Relaxed structures from a DFT study of a C dangling bond (backed by three Si) near the interface of nitrided SiO2 on 4H-SiC(11-20)

They can include metastable forms and reference structures, such as a clean host or a free molecule. Learned potentials proposed many of the starting structures, and made any amorphous part.

A periodic cell (C68H3N12O60Si107, charge +3), relaxed in r2SCAN:
250
Lattice="10.6618 0 0 0 10.0772 0 0.2082 1.0451 27.3764" pbc="T T T"
C 2.709 2.126 0.549
Si 2.625 0.173 0.56
Si 0.936 2.884 0.604
Si 8.065 0.449 0.684
Si 9.934 5.391 0.65
Si 0.929 7.841 0.747
Si 6.165 7.758 0.676
Si 6.252 2.851 0.754
N 0.857 4.643 0.848
Si 4.56 5.267 0.754
N 0.999 9.606 0.845
N 7.843 2.165 0.902
N 6.191 4.6 0.889
N 4.602 7.021 0.909
N 10 7.14 0.891
C 6.431 9.606 0.913
Si 0.077 0.252 2.144
C 0.027 2.134 2.122
C 8.921 4.679 2.117
C 3.602 9.656 2.116
Si 5.334 0.287 2.216
C 5.335 2.151 2.237
Si 3.555 2.743 2.178
Si 8.902 2.791 2.167
C 3.563 4.637 2.212
Si 1.799 5.274 2.187
Si 7.144 5.269 2.182
C 1.857 7.155 2.217
C 7.194 7.175 2.155
Si 3.626 7.748 2.2
Si 8.976 7.794 2.162
C 8.942 9.696 2.159
Si 2.702 0.225 3.698
Si 8.062 0.26 3.728
C 2.679 2.12 3.72
C 8.049 2.158 3.743
Si 0.901 2.757 3.708
C 0.917 4.647 3.744
Si 4.471 5.272 3.749
Si 9.803 5.287 3.714
C 9.813 7.186 3.744
Si 0.942 7.794 3.743
Si 6.28 7.79 3.728
C 0.917 9.686 3.732
C 6.287 9.682 3.741
Si 6.256 2.771 3.754
C 6.267 4.665 3.753
C 4.501 7.175 3.762
Si 0.048 0.246 5.277
Si 5.368 0.252 5.275
C 5.364 2.141 5.284
C 10.698 2.137 5.272
Si 3.578 2.756 5.266
Si 8.922 2.768 5.282
C 3.587 4.644 5.286
C 8.925 4.655 5.27
Si 1.806 5.276 5.277
Si 7.146 5.284 5.281
C 1.825 7.173 5.285
C 7.16 7.178 5.274
Si 3.604 7.799 5.286
Si 8.935 7.805 5.278
C 3.592 9.689 5.26
C 8.931 9.693 5.274
C 2.703 2.136 6.82
C 8.035 2.141 6.827
Si 0.921 2.762 6.813
Si 6.252 2.767 6.819
C 0.929 4.648 6.824
C 6.262 4.653 6.823
Si 4.476 5.28 6.82
Si 9.811 5.284 6.811
C 4.489 7.175 6.827
C 9.821 7.177 6.817
Si 0.938 7.802 6.821
Si 6.267 7.803 6.811
C 0.932 9.688 6.825
C 6.264 9.689 6.807
Si 2.708 10.322 6.813
Si 8.044 10.327 6.816
C 7.159 7.176 8.345
C 5.371 2.14 8.354
C 10.704 2.136 8.362
Si 3.586 2.763 8.365
Si 8.919 2.763 8.368
C 8.931 4.649 8.36
C 3.599 4.65 8.362
Si 1.813 5.28 8.36
Si 7.146 5.285 8.357
C 1.828 7.173 8.354
Si 3.608 7.804 8.37
Si 8.938 7.804 8.359
C 3.597 9.691 8.359
C 8.933 9.689 8.356
Si 5.377 10.327 8.352
Si 10.713 10.323 8.375
C 2.707 2.137 9.918
C 8.038 2.138 9.915
Si 0.917 2.757 9.911
Si 6.25 2.767 9.894
C 0.936 4.644 9.902
C 6.27 4.653 9.899
Si 4.482 5.284 9.902
Si 9.809 5.276 9.905
C 4.5 7.178 9.908
C 9.832 7.17 9.887
Si 0.952 7.801 9.906
Si 6.284 7.806 9.894
C 0.938 9.687 9.925
C 6.27 9.69 9.878
Si 2.721 10.322 9.919
Si 8.052 10.325 9.909
C 5.379 2.15 11.425
C 3.619 4.658 11.44
Si 1.821 5.269 11.444
Si 7.14 5.285 11.448
C 1.846 7.172 11.42
C 7.176 7.179 11.417
Si 8.966 7.803 11.443
C 8.941 9.69 11.44
Si 5.398 10.329 11.427
C 10.704 2.132 11.451
Si 8.91 2.748 11.476
Si 3.579 2.768 11.472
C 8.927 4.642 11.453
Si 3.634 7.804 11.47
C 3.604 9.697 11.464
Si 10.722 10.316 11.496
C 2.67 2.149 13.048
C 8.021 2.128 13.048
Si 0.887 2.724 13.033
Si 6.245 2.774 12.993
C 0.936 4.629 12.989
C 6.269 4.663 13.018
Si 4.477 5.292 13.015
Si 9.836 5.28 12.98
C 4.553 7.173 13.022
C 9.891 7.17 12.96
Si 1 7.797 13.002
Si 6.322 7.802 12.995
C 6.294 9.691 12.951
Si 2.711 10.345 13.03
Si 8.068 10.306 13.031
C 0.949 9.679 13.084
N 2.025 7.108 14.241
N 10.574 2.005 14.334
N 5.224 2.141 14.258
N 3.49 4.627 14.314
N 7.332 7.136 14.275
N 9.023 9.574 14.34
Si 1.885 5.373 14.439
Si 5.359 10.459 14.399
Si 3.645 2.875 14.503
Si 7.238 5.373 14.489
Si 3.599 7.826 14.512
Si 8.937 7.814 14.473
C 3.656 9.692 14.496
Si 8.991 2.768 14.564
C 9.001 4.668 14.559
Si 10.613 10.335 14.602
H 3.164 10.041 15.416
O 6.383 10.104 15.575
O 0.919 5.157 15.739
H 8.4 2.252 15.815
O 6.444 4.922 15.807
O 9.656 7.108 15.758
O 4.201 7.308 15.911
O 3.143 2.517 16.01
Si 9.981 5.495 15.955
O 0.452 9.876 16.085
O 4.153 4.672 17.123
Si 6.414 10.012 17.174
Si 5.735 5.039 17.251
Si 3.333 3.316 17.445
O 9.523 5.04 17.423
Si 4.649 7.59 17.45
O 5.145 9.118 17.602
O 7.796 9.334 17.583
Si 0.541 9.963 17.739
O 6.411 1.419 17.75
O 5.853 6.559 17.766
O 0.38 1.442 18.095
O 1.888 3.571 18.081
O 6.414 3.988 18.253
O 1.973 9.436 18.259
O 4.225 2.496 18.522
O 3.425 7.328 18.458
O 10.091 9.124 18.573
Si 5.836 2.553 18.726
Si 0.93 2.646 19.01
Si 9.86 5.005 19.016
Si 8.537 9.265 19.02
O 0.422 6.03 19.318
Si 2.749 8.503 19.346
O 10.306 3.515 19.448
O 7.884 8.003 19.781
O 8.601 5.472 19.922
O 8.275 10.573 19.946
O 3.959 9.301 20.052
O 6.319 2.308 20.226
O 1.806 2.116 20.252
O 1.778 7.909 20.493
Si 0.655 6.784 20.741
Si 8.424 6.855 20.773
Si 7.217 1.184 20.971
O 9.892 7.393 21.232
Si 4.566 9.773 21.47
O 6.153 10.129 21.463
Si 2.346 1.809 21.727
O 3.75 1.035 21.829
O 1.043 5.712 21.899
O 7.454 6.629 22.037
O 8.064 1.944 22.131
O 1.176 0.939 22.453
O 4.285 8.583 22.533
O 2.616 3.151 22.601
O 9.686 4.114 22.639
O 7.002 4.209 22.936
Si 8.33 3.275 23.023
Si 0.185 5.152 23.155
Si 6.829 5.785 23.28
O 5.297 6.3 23.559
Si 4.935 7.877 23.82
O 10.181 6.362 23.975
O 6.386 8.546 24.034
Si 1.015 10.822 24.043
Si 2.295 3.371 24.164
O 1.201 4.538 24.25
O 10.124 10.687 24.419
O 1.898 9.57 24.525
O 8.594 2.791 24.564
O 7.672 5.983 24.668
O 1.628 2.04 24.807
O 3.593 3.706 25.066
Si 9.082 6.654 25.09
O 4.022 8.211 25.139
O 8.877 8.258 25.064
O 7.55 10.534 25.072
Si 8.902 1.333 25.16
Si 7.424 8.938 25.166
Si 2.856 9.157 25.744
Si 4.034 3.966 26.579
O 9.508 6.119 26.575
O 6.872 8.402 26.599
O 3.403 10.475 26.615
O 9.207 1.333 26.764
O 5.584 3.434 26.828
H 0.388 3.614 26.758
O 4.103 5.593 26.831
O 1.903 8.36 26.799

A periodic cell (C68H3N12O60Si107, charge +1), relaxed in r2SCAN:
250
Lattice="10.6618 0 0 0 10.0772 0 0.2082 1.0451 27.3764" pbc="T T T"
Si 2.644 0.171 0.579
C 2.73 2.129 0.555
Si 0.956 2.882 0.623
Si 8.041 0.42 0.702
Si 9.954 5.388 0.666
Si 6.19 7.8 0.687
Si 6.273 2.85 0.767
N 0.879 4.644 0.848
Si 4.589 5.279 0.765
Si 0.942 7.841 0.758
N 1.015 9.605 0.849
C 6.39 9.641 0.826
N 7.862 2.159 0.903
N 6.214 4.602 0.893
N 4.623 7.031 0.904
N 10.016 7.138 0.894
C 0.049 2.13 2.128
C 8.94 4.671 2.119
C 7.208 7.168 2.147
C 3.621 9.658 2.124
Si 0.086 0.244 2.158
Si 5.37 0.273 2.196
C 5.353 2.149 2.241
Si 3.583 2.745 2.191
Si 8.918 2.783 2.169
C 3.585 4.641 2.215
Si 1.821 5.273 2.194
Si 7.167 5.279 2.189
C 1.877 7.155 2.216
Si 3.648 7.752 2.199
Si 8.985 7.8 2.167
C 8.971 9.702 2.155
Si 2.723 0.222 3.701
Si 8.074 0.253 3.723
C 2.698 2.12 3.723
C 8.067 2.154 3.745
Si 0.92 2.756 3.716
C 0.937 4.647 3.745
Si 9.822 5.285 3.719
C 9.831 7.186 3.745
Si 0.96 7.794 3.745
Si 6.301 7.798 3.722
C 0.942 9.687 3.739
C 6.292 9.69 3.739
Si 6.272 2.77 3.758
C 6.287 4.662 3.756
Si 4.493 5.275 3.755
C 4.519 7.176 3.762
Si 0.062 0.244 5.276
Si 5.393 0.245 5.272
C 0.051 2.137 5.272
C 5.382 2.138 5.287
Si 3.597 2.755 5.272
Si 8.936 2.766 5.286
C 3.605 4.644 5.288
C 8.94 4.655 5.271
Si 1.823 5.276 5.282
Si 7.161 5.286 5.287
C 1.841 7.173 5.286
C 7.175 7.18 5.274
Si 3.622 7.799 5.284
Si 8.951 7.804 5.277
C 3.612 9.688 5.264
C 8.946 9.692 5.276
C 2.715 2.137 6.819
C 8.047 2.142 6.826
Si 0.934 2.762 6.818
Si 6.265 2.767 6.824
C 0.941 4.65 6.823
C 6.273 4.654 6.825
Si 4.49 5.281 6.826
Si 9.824 5.285 6.817
C 4.502 7.177 6.828
C 9.834 7.178 6.82
Si 0.951 7.801 6.818
Si 6.281 7.804 6.81
C 0.945 9.689 6.827
C 6.276 9.691 6.815
Si 2.722 10.322 6.812
Si 8.056 10.325 6.815
C 7.168 7.18 8.348
C 5.377 2.143 8.355
C 10.71 2.138 8.358
Si 3.597 2.765 8.368
Si 8.929 2.764 8.371
C 3.603 4.653 8.362
C 8.936 4.652 8.358
Si 1.822 5.283 8.363
Si 7.157 5.288 8.364
C 1.836 7.177 8.355
Si 3.614 7.805 8.365
Si 8.946 7.804 8.355
C 3.606 9.694 8.36
C 8.94 9.692 8.359
Si 5.386 10.327 8.351
Si 10.719 10.323 8.371
C 2.707 2.141 9.914
C 8.039 2.142 9.911
Si 0.924 2.76 9.909
Si 6.258 2.77 9.897
C 0.934 4.649 9.897
C 6.269 4.658 9.898
Si 4.49 5.288 9.903
Si 9.815 5.281 9.906
C 4.505 7.183 9.905
C 9.835 7.176 9.89
Si 0.953 7.801 9.895
Si 6.284 7.808 9.888
C 0.942 9.69 9.924
C 6.274 9.695 9.882
Si 2.72 10.323 9.913
Si 8.054 10.325 9.903
C 10.699 2.136 11.443
C 5.376 2.155 11.424
C 8.919 4.647 11.448
C 3.612 4.663 11.436
Si 1.824 5.274 11.437
Si 7.143 5.293 11.445
C 1.844 7.18 11.416
C 7.173 7.188 11.417
Si 8.961 7.807 11.431
C 8.935 9.698 11.443
Si 5.395 10.33 11.42
Si 3.584 2.771 11.465
Si 8.912 2.752 11.471
Si 3.626 7.806 11.455
C 3.606 9.703 11.458
Si 10.715 10.315 11.483
C 8.013 2.133 13.043
C 2.661 2.152 13.042
Si 0.884 2.728 13.02
Si 6.244 2.778 12.988
C 0.925 4.632 12.979
C 6.259 4.668 13.017
Si 4.474 5.298 13.005
Si 9.836 5.29 12.968
C 4.547 7.18 13.016
C 9.882 7.177 12.96
Si 0.99 7.796 12.98
Si 6.313 7.805 12.982
C 6.287 9.7 12.954
Si 2.701 10.344 13.014
Si 8.065 10.305 13.019
C 0.945 9.684 13.08
N 2.009 7.113 14.239
N 10.567 2.011 14.327
N 5.217 2.148 14.258
N 3.484 4.632 14.312
N 7.318 7.144 14.276
N 9.006 9.585 14.349
Si 1.875 5.379 14.42
Si 8.93 7.824 14.447
Si 5.344 10.462 14.382
Si 8.984 2.773 14.548
Si 3.637 2.88 14.482
C 8.991 4.675 14.549
Si 7.233 5.385 14.474
Si 3.584 7.828 14.488
C 3.645 9.694 14.487
Si 10.595 10.335 14.575
H 3.137 10.048 15.395
O 6.354 10.12 15.581
O 0.91 5.159 15.731
O 9.64 7.116 15.75
H 8.401 2.273 15.81
O 6.447 4.928 15.806
Si 9.971 5.505 15.928
O 4.183 7.317 15.904
O 3.138 2.524 16.002
O 0.443 9.895 16.08
O 4.148 4.682 17.127
Si 5.731 5.048 17.236
Si 6.396 10.017 17.168
Si 3.329 3.322 17.426
O 9.526 5.053 17.413
Si 4.636 7.595 17.433
O 5.133 9.121 17.614
O 7.776 9.335 17.586
Si 0.532 9.972 17.72
O 6.407 1.415 17.771
O 5.84 6.566 17.764
O 0.382 1.446 18.112
O 1.89 3.579 18.082
O 6.404 3.998 18.251
O 1.96 9.441 18.262
O 4.217 2.504 18.515
O 3.418 7.334 18.457
O 10.081 9.139 18.567
Si 5.827 2.564 18.721
Si 0.933 2.658 19.011
Si 9.864 5.019 18.997
Si 8.528 9.277 19.011
O 0.426 6.041 19.313
Si 2.744 8.51 19.339
O 10.31 3.532 19.445
O 7.886 8.018 19.792
O 8.608 5.487 19.913
O 8.269 10.587 19.94
O 3.949 9.309 20.055
O 6.308 2.326 20.226
O 1.806 2.143 20.265
O 1.781 7.912 20.495
Si 0.658 6.788 20.738
Si 8.429 6.864 20.771
Si 7.211 1.2 20.963
O 9.898 7.4 21.231
Si 4.564 9.777 21.469
O 6.15 10.141 21.454
Si 2.35 1.825 21.737
O 3.749 1.039 21.831
O 1.042 5.712 21.894
O 7.462 6.63 22.035
O 8.062 1.956 22.121
O 1.18 0.958 22.462
O 4.3 8.584 22.53
O 2.639 3.161 22.613
O 9.691 4.114 22.637
O 7.009 4.216 22.936
Si 8.334 3.276 23.029
Si 0.188 5.154 23.156
Si 6.84 5.792 23.288
O 5.305 6.304 23.555
Si 4.945 7.882 23.828
O 10.183 6.364 23.97
O 6.397 8.539 24.04
Si 1.025 10.834 24.056
Si 2.314 3.384 24.18
O 1.21 4.544 24.244
O 10.136 10.706 24.426
O 1.913 9.581 24.521
O 8.597 2.79 24.562
O 7.688 5.983 24.668
O 1.645 2.053 24.812
O 7.562 10.529 25.031
O 3.606 3.73 25.077
Si 9.097 6.659 25.104
O 4.02 8.217 25.132
O 8.888 8.26 25.051
Si 8.904 1.333 25.177
Si 7.432 8.939 25.182
Si 2.862 9.167 25.756
Si 4.054 3.98 26.6
O 9.535 6.123 26.575
O 6.895 8.393 26.605
O 3.404 10.484 26.611
O 9.197 1.326 26.769
O 5.604 3.457 26.826
H 0.414 3.611 26.772
O 4.12 5.608 26.837
O 1.902 8.364 26.792

A periodic cell (C68H3N12O60Si107, net moment 1 μB), relaxed in HSE06:
250
Lattice="10.6618 0 0 0 10.0772 0 0.2082 1.0451 27.3764" pbc="T T T"
Si 2.637 0.167 0.612
C 2.723 2.127 0.581
Si 8.028 0.417 0.732
Si 0.951 2.88 0.655
Si 9.951 5.387 0.692
Si 6.188 7.801 0.719
Si 6.261 2.845 0.798
Si 4.588 5.275 0.797
Si 0.939 7.842 0.785
C 6.377 9.643 0.841
N 7.85 2.155 0.927
N 0.873 4.641 0.868
N 6.208 4.597 0.917
N 4.623 7.026 0.925
N 10.016 7.134 0.916
N 1.009 9.603 0.87
C 0.04 2.126 2.146
C 8.935 4.666 2.134
C 3.618 9.654 2.139
Si 0.082 0.237 2.185
Si 5.367 0.267 2.222
Si 3.579 2.741 2.214
Si 8.911 2.776 2.19
C 3.579 4.637 2.235
Si 1.816 5.27 2.216
Si 7.164 5.276 2.212
C 1.877 7.15 2.232
C 7.208 7.162 2.163
Si 3.648 7.747 2.222
Si 8.982 7.796 2.191
C 8.97 9.7 2.167
C 5.343 2.144 2.261
Si 2.719 0.216 3.72
Si 8.07 0.246 3.74
C 2.691 2.114 3.737
Si 0.917 2.75 3.731
Si 9.821 5.282 3.732
Si 6.3 7.795 3.739
C 6.287 9.687 3.749
C 8.062 2.149 3.759
Si 6.27 2.764 3.773
C 0.933 4.643 3.757
C 6.283 4.657 3.77
Si 4.494 5.271 3.771
C 4.52 7.172 3.776
C 9.832 7.182 3.757
Si 0.958 7.791 3.762
C 0.941 9.684 3.751
Si 0.06 0.238 5.289
Si 5.392 0.238 5.284
C 0.048 2.131 5.281
C 5.379 2.132 5.296
Si 3.598 2.748 5.281
Si 8.938 2.76 5.295
C 3.603 4.638 5.296
C 8.939 4.649 5.277
Si 1.827 5.271 5.29
Si 7.165 5.281 5.296
C 1.844 7.168 5.292
C 7.177 7.175 5.28
Si 3.621 7.794 5.296
Si 8.95 7.799 5.29
C 3.614 9.684 5.271
C 8.946 9.687 5.282
C 2.714 2.131 6.823
C 8.046 2.136 6.83
Si 0.939 2.755 6.819
Si 6.269 2.76 6.826
C 0.941 4.644 6.825
C 6.274 4.648 6.829
Si 4.497 5.275 6.827
Si 9.831 5.279 6.817
C 4.506 7.171 6.83
C 9.838 7.173 6.822
Si 0.952 7.795 6.822
Si 6.282 7.797 6.814
C 0.947 9.684 6.829
C 6.278 9.685 6.818
Si 2.721 10.315 6.816
Si 8.055 10.319 6.82
C 7.174 7.173 8.344
Si 5.387 10.319 8.349
C 5.379 2.135 8.354
C 10.712 2.131 8.356
Si 3.604 2.757 8.363
Si 8.937 2.756 8.365
C 3.607 4.646 8.36
C 8.939 4.645 8.355
Si 1.831 5.276 8.357
Si 7.166 5.281 8.358
C 1.842 7.171 8.351
Si 3.617 7.797 8.363
Si 8.949 7.796 8.352
C 3.611 9.687 8.357
C 8.945 9.685 8.356
Si 10.72 10.315 8.37
C 2.711 2.133 9.907
C 8.042 2.134 9.903
Si 0.932 2.752 9.896
Si 6.266 2.762 9.884
C 0.939 4.641 9.889
C 6.274 4.651 9.891
Si 4.5 5.28 9.89
Si 9.825 5.273 9.892
C 4.514 7.177 9.897
C 9.843 7.169 9.881
Si 0.958 7.793 9.883
Si 6.289 7.8 9.877
C 0.949 9.683 9.917
C 6.28 9.687 9.875
Si 2.724 10.315 9.902
Si 8.057 10.318 9.893
C 5.381 2.147 11.412
C 10.703 2.127 11.429
Si 3.593 2.763 11.448
C 8.925 4.639 11.435
C 3.62 4.656 11.424
Si 1.835 5.266 11.417
Si 7.153 5.285 11.427
C 1.855 7.173 11.401
C 7.182 7.181 11.402
Si 3.634 7.798 11.439
Si 8.968 7.798 11.412
C 3.614 9.695 11.445
C 8.943 9.69 11.431
Si 5.401 10.323 11.404
Si 8.92 2.745 11.452
Si 10.72 10.307 11.468
Si 9.846 5.283 12.942
C 9.895 7.17 12.938
C 6.298 9.692 12.94
C 2.665 2.144 13.026
C 8.019 2.126 13.026
Si 0.89 2.719 12.994
Si 6.25 2.77 12.964
C 0.931 4.623 12.959
C 6.267 4.66 13.002
Si 4.482 5.289 12.981
C 4.559 7.171 13.002
Si 1.001 7.788 12.954
Si 6.324 7.797 12.958
Si 2.708 10.337 12.99
Si 8.075 10.298 12.997
C 0.954 9.677 13.066
N 5.221 2.141 14.236
N 2.02 7.104 14.214
N 7.332 7.138 14.25
N 10.573 2.003 14.303
N 3.49 4.625 14.29
N 9.015 9.577 14.329
Si 1.883 5.372 14.387
Si 7.246 5.383 14.446
Si 8.942 7.816 14.411
Si 5.348 10.458 14.355
Si 8.994 2.767 14.517
Si 3.643 2.875 14.452
C 9.001 4.67 14.529
Si 3.59 7.823 14.461
C 3.652 9.688 14.463
Si 10.6 10.331 14.551
H 3.143 10.043 15.368
O 6.34 10.123 15.574
O 0.919 5.162 15.703
O 9.647 7.114 15.72
H 8.419 2.275 15.786
O 6.464 4.946 15.79
Si 9.984 5.508 15.895
O 4.167 7.328 15.895
O 3.151 2.53 15.982
O 0.438 9.914 16.074
O 4.155 4.686 17.104
Si 5.734 5.058 17.207
Si 6.379 10.021 17.155
Si 3.337 3.328 17.398
O 9.551 5.079 17.393
Si 4.624 7.6 17.416
O 5.119 9.124 17.607
O 7.749 9.339 17.597
O 5.827 6.571 17.748
Si 0.528 9.981 17.708
O 6.4 1.417 17.763
O 0.411 1.449 18.125
O 1.906 3.58 18.073
O 6.405 4.006 18.224
O 1.939 9.422 18.266
O 4.221 2.516 18.493
O 3.419 7.337 18.454
O 10.062 9.17 18.554
Si 5.827 2.577 18.697
Si 0.946 2.675 19.008
Si 9.874 5.035 18.973
Si 8.514 9.297 19.009
O 0.438 6.041 19.321
Si 2.737 8.503 19.338
O 10.313 3.545 19.415
O 7.894 8.037 19.801
O 8.618 5.507 19.887
O 8.255 10.602 19.942
O 3.935 9.306 20.059
O 6.305 2.349 20.204
O 1.795 2.191 20.289
O 1.786 7.9 20.501
Si 0.659 6.782 20.746
Si 8.433 6.87 20.762
Si 7.196 1.226 20.954
O 9.9 7.398 21.23
O 6.131 10.173 21.442
Si 4.552 9.79 21.465
O 3.731 1.047 21.818
Si 2.343 1.848 21.754
O 1.029 5.714 21.908
O 7.465 6.627 22.022
O 8.042 1.986 22.11
O 1.176 0.982 22.48
O 4.306 8.606 22.535
O 2.658 3.168 22.639
O 9.675 4.13 22.661
O 6.997 4.235 22.944
Si 8.316 3.291 23.039
Si 0.178 5.164 23.175
Si 6.84 5.814 23.288
O 5.306 6.329 23.548
Si 4.936 7.902 23.839
O 10.186 6.374 23.993
O 6.388 8.548 24.063
Si 1.015 10.854 24.074
Si 2.318 3.397 24.203
O 1.207 4.548 24.246
O 10.127 10.737 24.438
O 1.893 9.598 24.54
O 8.568 2.79 24.563
O 7.693 6.001 24.661
O 1.642 2.068 24.822
O 7.555 10.53 25.032
O 3.596 3.745 25.109
Si 9.096 6.671 25.125
O 3.995 8.237 25.125
O 8.876 8.268 25.066
Si 8.885 1.344 25.195
Si 7.422 8.945 25.208
Si 2.842 9.181 25.776
Si 4.046 3.984 26.637
O 9.533 6.136 26.59
O 6.888 8.408 26.626
O 3.385 10.491 26.627
O 9.168 1.339 26.779
H 0.419 3.618 26.795
O 1.888 8.374 26.805
O 5.594 3.463 26.85
O 4.117 5.61 26.866

A periodic cell (C68H3N12O60Si107, charge -1), relaxed in HSE06:
250
Lattice="10.6618 0 0 0 10.0772 0 0.2082 1.0451 27.3764" pbc="T T T"
Si 2.653 0.163 0.617
C 2.73 2.133 0.578
Si 7.935 0.373 0.738
Si 0.956 2.878 0.66
Si 9.953 5.388 0.7
Si 6.194 7.902 0.718
C 6.305 9.694 0.74
Si 6.264 2.84 0.792
Si 4.604 5.301 0.798
Si 0.935 7.845 0.791
N 7.848 2.148 0.925
N 0.876 4.641 0.87
N 6.213 4.6 0.917
N 4.634 7.046 0.925
N 10.015 7.132 0.924
N 1.014 9.604 0.872
C 0.044 2.124 2.147
C 8.936 4.66 2.133
C 3.622 9.656 2.146
Si 0.074 0.233 2.181
Si 5.406 0.242 2.155
Si 3.594 2.74 2.211
Si 8.906 2.764 2.175
C 3.586 4.641 2.234
Si 1.825 5.272 2.212
Si 7.166 5.289 2.204
C 1.881 7.151 2.232
C 7.206 7.163 2.164
Si 3.657 7.756 2.213
Si 8.97 7.805 2.191
C 8.975 9.701 2.167
C 5.347 2.14 2.257
Si 2.729 0.213 3.711
Si 8.063 0.238 3.728
C 2.695 2.115 3.736
Si 0.921 2.747 3.724
Si 9.822 5.281 3.724
Si 6.306 7.806 3.727
C 8.064 2.145 3.759
Si 6.271 2.759 3.76
C 0.936 4.641 3.757
C 6.287 4.655 3.769
Si 4.501 5.275 3.764
C 4.523 7.174 3.777
C 9.836 7.18 3.759
Si 0.96 7.793 3.756
C 0.947 9.685 3.753
C 6.28 9.694 3.758
Si 0.061 0.236 5.28
Si 5.399 0.235 5.274
C 0.05 2.13 5.281
C 5.381 2.132 5.296
Si 3.603 2.748 5.272
Si 8.938 2.757 5.284
C 3.606 4.639 5.296
C 8.941 4.647 5.277
Si 1.83 5.272 5.282
Si 7.166 5.283 5.286
C 1.847 7.168 5.293
C 7.179 7.175 5.282
Si 3.625 7.797 5.288
Si 8.951 7.799 5.283
C 3.617 9.684 5.275
C 8.948 9.687 5.284
C 2.716 2.131 6.823
C 8.048 2.135 6.83
Si 0.941 2.754 6.811
Si 6.271 2.759 6.817
C 0.944 4.643 6.824
C 6.277 4.648 6.829
Si 4.5 5.276 6.82
Si 9.832 5.278 6.809
C 4.509 7.171 6.832
C 9.841 7.171 6.823
Si 0.954 7.795 6.815
Si 6.285 7.799 6.807
C 0.95 9.684 6.831
C 6.279 9.686 6.825
Si 2.725 10.314 6.809
Si 8.055 10.317 6.812
Si 1.833 5.276 8.35
C 7.176 7.173 8.346
Si 8.951 7.795 8.346
Si 5.39 10.318 8.345
C 5.381 2.135 8.355
C 10.714 2.131 8.356
Si 3.606 2.756 8.356
Si 8.938 2.755 8.358
C 3.609 4.646 8.36
C 8.941 4.644 8.354
Si 7.168 5.28 8.351
C 1.845 7.17 8.351
Si 3.619 7.797 8.356
C 3.613 9.687 8.359
C 8.947 9.685 8.358
Si 10.722 10.314 8.363
C 2.713 2.133 9.908
C 8.044 2.133 9.904
Si 0.934 2.751 9.891
Si 6.268 2.761 9.879
C 0.941 4.641 9.889
C 6.276 4.65 9.892
Si 4.502 5.279 9.884
Si 9.827 5.273 9.886
C 4.516 7.176 9.899
C 9.845 7.168 9.882
Si 0.961 7.792 9.878
Si 6.292 7.799 9.873
C 0.951 9.682 9.919
C 6.282 9.687 9.879
Si 2.726 10.314 9.898
Si 8.059 10.317 9.888
C 5.383 2.146 11.414
C 10.705 2.126 11.43
Si 8.921 2.744 11.448
Si 3.594 2.763 11.443
C 8.926 4.638 11.435
C 3.622 4.655 11.424
Si 1.836 5.266 11.413
Si 7.154 5.284 11.423
C 1.856 7.173 11.403
C 7.184 7.18 11.404
Si 3.637 7.797 11.436
Si 8.97 7.797 11.409
C 3.616 9.694 11.447
C 8.945 9.689 11.432
Si 5.403 10.322 11.402
Si 10.721 10.306 11.464
Si 9.847 5.282 12.94
C 9.897 7.168 12.939
C 6.3 9.691 12.943
C 2.667 2.143 13.027
C 8.021 2.125 13.028
Si 0.891 2.717 12.992
Si 6.251 2.768 12.963
C 0.932 4.622 12.96
C 6.268 4.659 13.004
Si 4.483 5.288 12.979
C 4.561 7.17 13.004
Si 1.002 7.787 12.952
Si 6.327 7.795 12.956
Si 2.71 10.335 12.988
Si 8.077 10.297 12.995
C 0.955 9.676 13.07
N 5.223 2.14 14.24
N 2.02 7.103 14.216
N 10.575 2.002 14.306
N 3.492 4.624 14.293
N 7.333 7.137 14.253
N 9.016 9.576 14.333
Si 1.884 5.371 14.385
Si 7.246 5.382 14.445
Si 8.944 7.814 14.41
Si 5.35 10.456 14.355
Si 8.996 2.766 14.515
Si 3.644 2.874 14.45
C 9.002 4.669 14.53
Si 3.592 7.821 14.46
C 3.653 9.687 14.465
Si 10.601 10.33 14.553
H 3.145 10.042 15.369
O 6.337 10.118 15.579
O 0.921 5.161 15.704
O 9.648 7.112 15.723
H 8.422 2.275 15.786
O 6.467 4.948 15.795
Si 9.985 5.506 15.894
O 4.165 7.33 15.899
O 3.15 2.53 15.983
O 0.436 9.917 16.081
O 4.154 4.684 17.107
Si 5.734 5.057 17.209
Si 6.376 10.019 17.159
Si 3.335 3.326 17.398
O 9.554 5.078 17.394
Si 4.62 7.6 17.421
O 5.116 9.123 17.613
O 7.745 9.337 17.605
Si 0.526 9.98 17.716
O 6.398 1.417 17.763
O 5.822 6.57 17.753
O 0.414 1.448 18.136
O 1.907 3.578 18.077
O 6.402 4.005 18.227
O 1.934 9.417 18.276
O 4.22 2.514 18.492
O 3.415 7.336 18.459
O 10.056 9.172 18.559
Si 5.826 2.574 18.702
Si 0.949 2.675 19.02
Si 9.873 5.036 18.976
Si 8.509 9.296 19.02
O 0.436 6.043 19.323
Si 2.735 8.499 19.349
O 10.314 3.547 19.416
O 7.889 8.033 19.806
O 8.616 5.509 19.885
O 8.248 10.601 19.948
O 3.933 9.299 20.07
O 6.301 2.344 20.207
O 1.798 2.195 20.299
O 1.783 7.893 20.508
Si 0.653 6.777 20.754
Si 8.427 6.866 20.772
Si 7.192 1.224 20.967
O 9.895 7.4 21.228
O 6.126 10.17 21.444
Si 4.548 9.783 21.482
O 3.726 1.042 21.821
Si 2.342 1.851 21.771
O 1.015 5.702 21.908
O 7.458 6.619 22.025
O 8.035 1.987 22.114
O 1.171 0.992 22.49
O 4.311 8.597 22.544
O 2.669 3.174 22.644
O 9.661 4.125 22.658
O 6.988 4.231 22.946
Si 8.306 3.286 23.058
Si 10.824 5.154 23.181
Si 6.834 5.808 23.302
O 5.299 6.32 23.548
Si 4.931 7.893 23.861
O 10.177 6.37 23.988
O 6.38 8.528 24.092
Si 1.017 10.858 24.092
Si 2.326 3.403 24.213
O 1.191 4.533 24.242
O 1.886 9.59 24.533
O 10.133 10.765 24.457
O 8.562 2.792 24.576
O 7.696 5.99 24.664
O 1.673 2.064 24.825
O 8.875 8.266 25.046
O 7.566 10.52 24.974
O 3.593 3.786 25.109
Si 9.094 6.675 25.134
O 3.971 8.221 25.126
Si 8.872 1.342 25.222
Si 7.42 8.948 25.234
Si 2.828 9.177 25.784
Si 4.049 4.016 26.644
O 9.545 6.138 26.588
O 3.359 10.49 26.615
O 6.932 8.394 26.655
O 9.136 1.317 26.799
O 5.597 3.523 26.826
H 0.424 3.616 26.799
O 1.868 8.368 26.803
O 4.102 5.643 26.873
